Relaxed structures from a DFT study of a vacancy of O in HfO2 (P21/c)

They can include metastable forms and reference structures, such as a clean host or a free molecule. Learned potentials proposed many of the starting structures, and made any amorphous part.

A periodic cell (Hf48O95, charge +1, net moment 1 μB), relaxed in HSE06:
143
Lattice="-4.2489 10.3633 -5.2169 4.2489 10.3633 5.2169 11.0918 -5.1816 -5.2374" pbc="T T T"
Hf 7.745 5.385 -8.935
O 6.188 6.51 -7.963
O 6.665 3.847 -7.736
O 6.644 9.028 -7.725
O 8.485 0.886 -7.055
O 8.468 6.049 -7.034
O 3.376 6.07 -7.043
O 8.479 11.224 -7.042
Hf 5.087 4.965 -6.759
Hf 5.076 10.153 -6.751
Hf 7.296 2.372 -6.318
Hf 2.196 7.551 -6.301
Hf 7.291 7.567 -6.31
O -1.218 8.633 -6.056
O 9.019 -1.71 -6.036
O 3.908 3.466 -6.036
O 9.011 3.464 -6.028
O 9.018 8.636 -6.035
O 3.892 8.662 -6.011
O 0.645 11.632 -5.351
O 10.836 11.612 -5.357
O 10.859 -3.935 -5.346
O 10.852 1.234 -5.333
O 5.737 1.255 -5.344
O 0.618 6.429 -5.336
O 5.733 6.442 -5.346
O 10.847 6.446 -5.34
O 5.741 11.624 -5.345
O 6.218 3.927 -5.124
O 6.214 9.107 -5.116
O 1.077 9.104 -5.013
O 8.049 1.711 -4.43
O 2.942 6.889 -4.426
O 8.046 6.9 -4.432
O -2.165 12.056 -4.421
O 2.956 12.097 -4.442
O 8.045 12.088 -4.433
Hf 9.759 2.799 -4.156
Hf -0.517 7.943 -4.198
Hf 4.682 13.185 -4.151
Hf 9.764 13.168 -4.152
Hf 9.763 -2.383 -4.145
Hf 4.649 2.807 -4.15
Hf 4.651 7.986 -4.137
Hf 9.758 7.989 -4.143
Hf -0.461 13.158 -4.141
Hf 6.868 0.211 -3.702
Hf 11.974 0.189 -3.695
Hf 1.767 5.403 -3.69
Hf 6.872 5.397 -3.711
Hf 11.992 5.397 -3.717
Hf 1.812 10.642 -3.739
Hf 6.873 10.583 -3.707
Hf 11.964 10.567 -3.714
Hf 6.877 15.766 -3.709
O 8.583 -0.882 -3.417
O 3.473 4.31 -3.418
O 8.594 4.31 -3.434
O -1.549 9.484 -3.376
O 3.446 9.468 -3.399
O 8.587 9.494 -3.423
O 3.481 14.67 -3.426
O 8.596 14.677 -3.427
O 5.303 1.337 -2.736
O 10.416 1.333 -2.734
O 5.306 6.513 -2.731
O 10.423 6.517 -2.738
O 0.24 6.661 -2.702
O 0.203 11.635 -2.728
O 5.297 11.698 -2.735
O 10.414 11.697 -2.738
O 5.309 16.88 -2.728
O 5.776 -1.329 -2.469
O 5.789 3.85 -2.517
O 10.91 3.845 -2.541
O 0.664 3.882 -2.49
O 5.777 9.03 -2.508
O 10.898 9.033 -2.508
O 0.667 14.181 -2.506
O 5.793 14.213 -2.514
O 2.501 0.874 -1.814
O 7.614 0.876 -1.82
O 2.507 6.031 -1.797
O 7.618 6.051 -1.823
O 12.733 6.058 -1.836
O 2.496 11.225 -1.822
O 7.609 11.234 -1.819
O 2.496 16.405 -1.817
Hf 4.21 -0.206 -1.526
Hf -0.915 4.962 -1.514
Hf 4.229 4.96 -1.528
Hf 9.339 4.971 -1.548
Hf 4.225 10.147 -1.527
Hf 9.324 10.148 -1.531
Hf -0.943 10.18 -1.487
Hf -0.899 15.315 -1.526
Hf 4.218 15.324 -1.539
Hf 1.323 2.381 -1.086
Hf 6.447 2.393 -1.12
Hf 11.559 2.375 -1.11
Hf 6.443 7.554 -1.098
Hf 11.546 7.555 -1.101
Hf 1.33 12.733 -1.083
Hf 6.438 12.742 -1.096
Hf 1.299 17.906 -1.114
Hf 1.356 7.509 -1.018
O 3.047 3.455 -0.8
O 8.169 3.467 -0.822
O 13.281 3.461 -0.827
O 3.027 8.648 -0.804
O 8.156 8.641 -0.811
O 3.045 13.819 -0.812
O 4.872 6.438 -0.121
O 9.986 6.439 -0.126
O 4.87 11.621 -0.12
O 0.255 9.107 0.044
O 0.239 3.907 0.121
O 5.359 3.922 0.101
O 10.483 3.931 0.085
O 5.349 9.107 0.103
O 10.463 9.102 0.112
O 0.238 14.282 0.113
O 5.355 14.292 0.108
O 0.258 19.463 0.112
O 2.077 6.88 0.81
O 7.179 6.901 0.794
O 12.303 6.895 0.774
O 2.074 12.085 0.799
O 7.181 12.087 0.789
O 2.043 17.249 0.772
Hf 3.802 7.991 1.084
Hf 8.895 7.987 1.083
Hf 3.79 13.179 1.079
Hf 6.014 5.39 1.511
Hf 6.011 10.587 1.513
O 2.605 4.29 1.808
O 2.61 9.488 1.799
O 7.73 9.504 1.795
O 2.621 14.698 1.8
O 4.438 6.507 2.486
O 4.446 11.715 2.494
O 4.915 9.029 2.708
Hf 3.354 10.152 3.69

A periodic cell (Hf48O95), relaxed in HSE06:
143
Lattice="-4.2489 10.3633 -5.2169 4.2489 10.3633 5.2169 11.0918 -5.1816 -5.2374" pbc="T T T"
Hf 7.739 5.403 -8.935
O 6.172 6.517 -7.956
O 6.654 3.849 -7.729
O 6.648 9.031 -7.731
O 8.495 6.069 -7.055
O 8.478 0.869 -7.043
O 3.367 6.055 -7.039
O 8.48 11.239 -7.044
Hf 5.083 4.966 -6.755
Hf 5.083 10.15 -6.755
Hf 7.302 2.373 -6.319
Hf 2.19 7.559 -6.313
Hf 7.302 7.558 -6.321
O 9.024 -1.719 -6.04
O 3.909 3.462 -6.029
O 9.024 3.455 -6.042
O -1.209 8.639 -6.029
O 3.906 8.648 -6.03
O 9.011 8.656 -6.035
O 10.856 -3.923 -5.35
O 10.851 1.257 -5.353
O 10.858 6.447 -5.406
O 10.848 11.623 -5.353
O 5.735 1.256 -5.339
O 0.623 6.437 -5.339
O 5.739 6.438 -5.346
O 0.614 11.617 -5.302
O 5.739 11.622 -5.345
O 6.218 3.925 -5.118
O 1.099 9.105 -5.119
O 6.217 9.108 -5.118
O 8.046 1.72 -4.431
O 2.933 6.902 -4.427
O 8.055 6.896 -4.441
O -2.17 12.084 -4.414
O 2.939 12.085 -4.427
O 8.048 12.084 -4.431
Hf 9.765 -2.373 -4.151
Hf 9.767 7.994 -4.16
Hf 9.766 13.171 -4.15
Hf 4.651 2.807 -4.14
Hf 9.765 2.804 -4.148
Hf -0.462 7.993 -4.14
Hf 4.646 7.994 -4.141
Hf -0.448 13.168 -4.132
Hf 4.655 13.171 -4.144
Hf 6.87 0.217 -3.704
Hf 11.987 0.216 -3.716
Hf 1.758 5.399 -3.701
Hf 6.872 5.4 -3.71
Hf 11.995 5.397 -3.724
Hf 1.745 10.596 -3.704
Hf 6.872 10.58 -3.707
Hf 11.986 10.579 -3.717
Hf 6.875 15.763 -3.71
O 8.587 -0.871 -3.426
O 3.478 4.315 -3.421
O 8.59 4.311 -3.43
O -1.636 9.497 -3.417
O 3.475 9.486 -3.407
O 8.589 9.488 -3.425
O 3.477 14.674 -3.422
O 8.591 14.675 -3.426
O 10.426 6.515 -2.761
O 5.301 1.336 -2.718
O 10.418 1.335 -2.739
O 0.194 6.527 -2.726
O 5.306 6.52 -2.733
O 5.304 11.699 -2.733
O 10.418 11.698 -2.738
O 5.306 16.881 -2.737
O 5.785 -1.333 -2.509
O 0.674 3.849 -2.499
O 5.787 3.849 -2.506
O 10.9 3.847 -2.514
O 5.791 9.033 -2.505
O 10.9 9.029 -2.516
O 0.669 9.051 -2.502
O 0.647 14.16 -2.51
O 5.789 14.211 -2.508
O 2.5 0.866 -1.81
O 7.615 0.875 -1.819
O 2.501 6.055 -1.811
O 7.619 6.059 -1.825
O 12.729 6.051 -1.828
O 2.482 11.232 -1.817
O 7.617 11.236 -1.82
O 2.494 16.403 -1.811
Hf 4.217 -0.218 -1.529
Hf -0.894 4.967 -1.527
Hf 4.219 4.968 -1.533
Hf 9.335 4.968 -1.545
Hf -0.899 10.143 -1.525
Hf 4.211 10.146 -1.536
Hf 9.333 10.148 -1.538
Hf -0.902 15.327 -1.528
Hf 4.223 15.328 -1.531
Hf 1.334 2.378 -1.087
Hf 6.441 2.379 -1.089
Hf 11.554 2.378 -1.103
Hf 1.324 7.563 -1.09
Hf 6.44 7.56 -1.099
Hf 11.557 7.557 -1.109
Hf 1.333 12.737 -1.107
Hf 6.439 12.738 -1.095
Hf 1.324 17.916 -1.089
O 3.056 3.454 -0.814
O 8.158 3.465 -0.819
O 13.271 3.465 -0.819
O 3.039 8.648 -0.802
O 8.156 8.647 -0.812
O 3.059 13.82 -0.815
O 4.874 6.441 -0.123
O 9.989 6.441 -0.137
O 4.873 11.619 -0.122
O 0.242 3.926 0.111
O 5.359 3.929 0.105
O 10.467 3.928 0.097
O 0.238 9.107 0.114
O 5.352 9.106 0.104
O 10.469 9.108 0.097
O 0.238 14.296 0.108
O 5.359 14.289 0.107
O 0.241 19.472 0.111
O 2.068 6.903 0.796
O 7.184 6.899 0.791
O 12.298 6.902 0.782
O 2.073 12.078 0.801
O 7.183 12.082 0.795
O 2.068 17.266 0.799
Hf 3.787 7.985 1.08
Hf 8.903 7.99 1.071
Hf 3.787 13.168 1.078
Hf 6.014 5.399 1.511
Hf 6.007 10.578 1.515
O 2.61 4.314 1.802
O 2.611 9.488 1.807
O 7.725 9.49 1.8
O 2.614 14.676 1.8
O 4.443 6.504 2.488
O 4.444 11.697 2.492
O 4.919 9.023 2.715
Hf 3.357 10.148 3.693

A periodic cell (Hf48O95, charge -1, net moment 1 μB), relaxed in HSE06:
143
Lattice="-4.2489 10.3633 -5.2169 4.2489 10.3633 5.2169 11.0918 -5.1816 -5.2374" pbc="T T T"
Hf 7.732 5.389 -8.934
O 6.169 6.512 -7.954
O 6.648 3.844 -7.727
O 6.645 9.025 -7.73
O 8.48 0.868 -7.045
O 3.37 6.053 -7.036
O 8.481 6.05 -7.049
O 8.483 11.238 -7.047
Hf 5.08 10.143 -6.754
Hf 5.084 4.963 -6.749
Hf 7.296 2.367 -6.318
Hf 2.189 7.554 -6.311
Hf 7.306 7.552 -6.319
O 9.021 -1.722 -6.038
O 3.909 3.462 -6.027
O 9.02 3.453 -6.044
O -1.206 8.644 -6.021
O 3.907 8.645 -6.027
O 9.019 8.648 -6.034
O 10.849 -3.925 -5.351
O 10.849 1.252 -5.352
O 10.852 6.438 -5.357
O 10.855 11.619 -5.369
O 5.735 1.248 -5.343
O 0.627 6.437 -5.339
O 5.739 6.436 -5.335
O 0.624 11.608 -5.336
O 5.737 11.612 -5.344
O 6.22 3.92 -5.116
O 1.104 9.1 -5.11
O 6.221 9.101 -5.12
O 8.058 6.891 -4.453
O 8.049 1.712 -4.434
O 2.936 6.902 -4.426
O -2.186 12.069 -4.42
O 2.935 12.082 -4.426
O 8.048 12.072 -4.432
Hf 9.766 -2.379 -4.152
Hf 9.769 2.802 -4.156
Hf 9.763 13.166 -4.152
Hf 4.649 2.819 -4.128
Hf -0.459 7.979 -4.137
Hf 4.655 7.991 -4.13
Hf 9.764 7.984 -4.148
Hf -0.478 13.17 -4.131
Hf 4.653 13.171 -4.144
Hf 6.868 0.214 -3.707
Hf 11.982 0.215 -3.712
Hf 1.787 5.392 -3.684
Hf 6.881 5.398 -3.692
Hf 11.993 5.396 -3.718
Hf 1.756 10.579 -3.701
Hf 6.864 10.566 -3.697
Hf 11.982 10.578 -3.715
Hf 6.869 15.758 -3.707
O 8.588 -0.875 -3.426
O 3.502 4.323 -3.412
O 8.599 4.302 -3.441
O -1.642 9.482 -3.413
O 3.463 9.486 -3.418
O 8.584 9.482 -3.42
O 3.491 14.68 -3.438
O 8.589 14.668 -3.423
O 5.305 1.34 -2.728
O 10.415 1.331 -2.738
O 0.192 6.509 -2.726
O 5.287 6.514 -2.717
O 10.436 6.516 -2.745
O 0.188 11.683 -2.726
O 5.304 11.7 -2.732
O 10.421 11.697 -2.747
O 5.31 16.88 -2.734
O 5.784 -1.332 -2.504
O 0.672 3.847 -2.499
O 10.908 3.841 -2.518
O 5.819 3.852 -2.499
O 0.668 9.022 -2.502
O 5.767 9.023 -2.514
O 10.896 9.027 -2.51
O 0.657 14.195 -2.497
O 5.789 14.211 -2.504
O 7.684 6.085 -1.873
O 2.501 0.869 -1.81
O 7.614 0.87 -1.819
O 2.512 6.066 -1.808
O 12.731 6.052 -1.821
O 2.505 11.239 -1.819
O 7.611 11.235 -1.816
O 2.505 16.422 -1.818
Hf 9.334 4.968 -1.551
Hf 4.218 -0.216 -1.528
Hf -0.894 4.963 -1.527
Hf 4.286 5.016 -1.473
Hf -0.895 10.141 -1.527
Hf 4.224 10.132 -1.529
Hf 9.313 10.123 -1.525
Hf -0.89 15.322 -1.533
Hf 4.208 15.337 -1.541
Hf 1.343 2.383 -1.087
Hf 6.437 2.377 -1.095
Hf 11.552 2.371 -1.1
Hf 1.332 7.549 -1.092
Hf 11.551 7.554 -1.101
Hf 1.326 12.735 -1.095
Hf 6.437 12.74 -1.093
Hf 1.338 17.907 -1.106
Hf 6.379 7.469 -1.045
O 3.042 3.469 -0.795
O 8.16 3.461 -0.819
O 13.269 3.461 -0.822
O 8.159 8.639 -0.793
O 3.023 8.659 -0.802
O 3.044 13.827 -0.812
O 9.988 6.431 -0.125
O 4.872 11.621 -0.123
O 0.236 3.925 0.113
O 5.321 3.887 0.123
O 10.474 3.918 0.101
O 0.236 9.108 0.111
O 5.345 9.112 0.112
O 10.483 9.103 0.104
O 0.236 14.288 0.116
O 5.356 14.288 0.109
O 0.237 19.467 0.115
O 2.067 6.897 0.801
O 7.153 6.937 0.833
O 12.3 6.895 0.786
O 2.069 12.089 0.797
O 7.179 12.089 0.799
O 2.069 17.258 0.796
Hf 3.791 7.975 1.078
Hf 8.885 7.996 1.065
Hf 3.791 13.172 1.077
Hf 5.999 5.392 1.446
Hf 6.003 10.577 1.513
O 2.583 4.292 1.821
O 2.62 9.513 1.802
O 7.726 9.505 1.803
O 2.608 14.67 1.805
O 4.441 6.497 2.443
O 4.443 11.699 2.489
O 4.923 9.022 2.723
Hf 3.357 10.148 3.691
